Relaxed structures: PbTiO3/CaSn0.5Ge0.5O3 on NaSbO3(001)

Each layer is strained to the substrate's lattice, and an alloy is one ordered cell. In a superlattice, the layers' middles were held while the interfaces relaxed.

Bulk CaSn0.5Ge0.5O3, strained in its (001) plane, started from a⁻a⁻c⁺ tilts (CaSn0.5Ge0.5O3), relaxed in r2SCAN:
{"group": "P2_1/c", "cell": {"a": 5.426, "b": 5.426, "c": 9.39, "beta": 125.03}, "sites": [["Ca", "4e", 0.2608, 0.0434, 0.7513], ["Ge", "2d", 0.5, 0, 0.5], ["O", "4e", 0.1745, 0.0233, 0.2602], ["O", "4e", 0.2611, 0.6977, 0.0445], ["O", "4e", 0.3509, 0.2159, 0.0452], ["Sn", "2a", 0, 0, 0]]}

Bulk CaSn0.5Ge0.5O3, strained in its (001) plane, started from a⁻a⁻c⁻ tilts (CaSn0.5Ge0.5O3), relaxed in r2SCAN:
{"group": "P-1", "cell": {"a": 5.418, "b": 5.426, "c": 5.426, "alpha": 90.0, "beta": 119.53, "gamma": 119.83}, "sites": [["Ca", "2i", 0.4875, 0.25, 0.7345], ["Ge", "1g", 0, 0.5, 0.5], ["O", "2i", 0.0133, 0.7989, 0.3188], ["O", "2i", 0.0868, 0.7351, 0.8307], ["O", "2i", 0.4811, 0.6874, 0.6947], ["Sn", "1a", 0, 0, 0]]}

A superlattice of the two layers (11 Ca, 5 Ge, 72 O, 13 Pb, 6 Sn and 13 Ti atoms), relaxed in r2SCAN:
120
Lattice="5.426 0 0 0 5.426 0 -0.0979 -0.0014 47.3636" pbc="T T T"
Ti 2.674 2.668 0.027
Sn 0.006 5.376 0.007
O 3.784 1.123 0.274
O 4.292 3.753 0.274
O 2.291 2.807 1.912
Ca 2.745 5.193 1.935
O 0.435 0.106 2.034
Ca 5.385 2.465 1.951
O 3.874 1.071 3.52
O 4.358 3.877 3.513
Sn 2.703 2.712 3.89
Ge 5.407 5.421 3.862
O 1.038 1.537 4.215
O 1.521 4.35 4.212
O 4.928 5.294 5.698
Ca 2.635 0.234 5.79
Ca 0.029 2.95 5.767
O 3.163 2.582 5.866
O 1.141 1.64 7.346
O 1.625 4.254 7.341
Sn 5.39 0 7.688
Ge 2.677 2.713 7.688
O 3.73 1.172 8.036
O 4.214 3.786 8.03
O 2.204 2.839 9.532
Ca 5.33 2.477 9.621
Ca 2.72 5.19 9.6
O 0.42 0.126 9.689
O 3.836 1.073 11.191
O 4.32 3.885 11.185
Ge 5.373 0 11.533
Sn 2.66 2.713 11.533
O 0.999 1.541 11.88
O 1.483 4.353 11.875
Ca -0.011 2.949 13.445
O 4.899 5.3 13.376
Ca 2.599 0.236 13.465
O 3.115 2.587 13.533
O 1.103 1.64 15.025
O 1.588 4.255 15.038
Sn 5.349 0.005 15.373
Ge 2.641 2.707 15.372
O 3.686 1.166 15.718
O 4.175 3.785 15.724
O 2.176 2.817 17.211
Ca 5.291 2.499 17.333
Ca 2.67 5.178 17.28
O 0.358 0.137 17.369
O 3.793 1.064 18.898
O 4.247 3.901 18.93
Ge 5.336 0 19.217
Sn 2.599 2.683 19.21
O 1.403 4.324 19.446
O 0.896 1.584 19.536
Pb 2.594 0.085 21.226
O 2.948 2.72 21.223
O 5.082 5.328 21.158
Ca 5.349 2.917 21.251
O 1.07 1.523 22.964
O 1.363 4.171 23.044
Ti 5.313 0.093 23.119
Ti 2.652 2.788 23.18
O 3.802 1.184 23.289
O 4.135 3.9 23.274
Pb 2.624 0.091 25.216
O 2.502 2.663 25.176
Pb 5.356 2.818 25.182
O 0.02 5.408 25.181
O 3.847 4.169 27.149
Ti 5.349 0.06 27.176
O 1.428 1.17 27.242
O 4.102 1.455 27.16
Ti 2.609 2.768 27.208
O 1.104 3.882 27.234
Pb 2.631 0.046 29.222
O 2.639 2.692 29.213
Pb 5.325 2.765 29.219
O 5.307 5.396 29.218
Ti 5.328 -0.001 31.228
O 3.813 1.197 31.229
O 1.1 1.515 31.227
Ti 2.615 2.712 31.228
O 4.13 3.91 31.229
O 1.417 4.228 31.227
Pb 2.615 -0.001 33.245
O 5.329 -0.001 33.245
O 2.614 2.712 33.245
Pb 5.328 2.712 33.245
Ti 5.328 -0.001 35.262
O 1.417 1.197 35.263
O 4.13 1.514 35.261
Ti 2.615 2.712 35.262
O 1.1 3.91 35.263
O 3.813 4.227 35.261
Pb 2.615 -0.001 37.279
O 5.327 -0.001 37.279
O 2.616 2.712 37.279
Pb 5.328 2.712 37.279
O 3.823 1.229 39.305
O 1.084 1.546 39.264
Ti 2.607 2.68 39.302
O 4.119 3.946 39.301
O 1.425 4.263 39.26
Ti 5.334 5.394 39.264
O -0.044 0.036 41.288
Pb 5.337 2.641 41.277
O 2.551 2.763 41.271
Pb 2.604 5.349 41.276
O 4.082 1.503 43.215
O 3.849 4.212 43.223
O 1.326 1.316 43.347
Ti 2.625 2.666 43.333
Ti 5.31 5.379 43.258
O 1.178 4.027 43.357
Pb 2.605 5.368 45.25
O 5.154 0.044 45.29
Pb 5.313 2.649 45.255
O 2.764 2.722 45.308
O 0.993 1.658 47.201
O 1.606 4.326 47.193
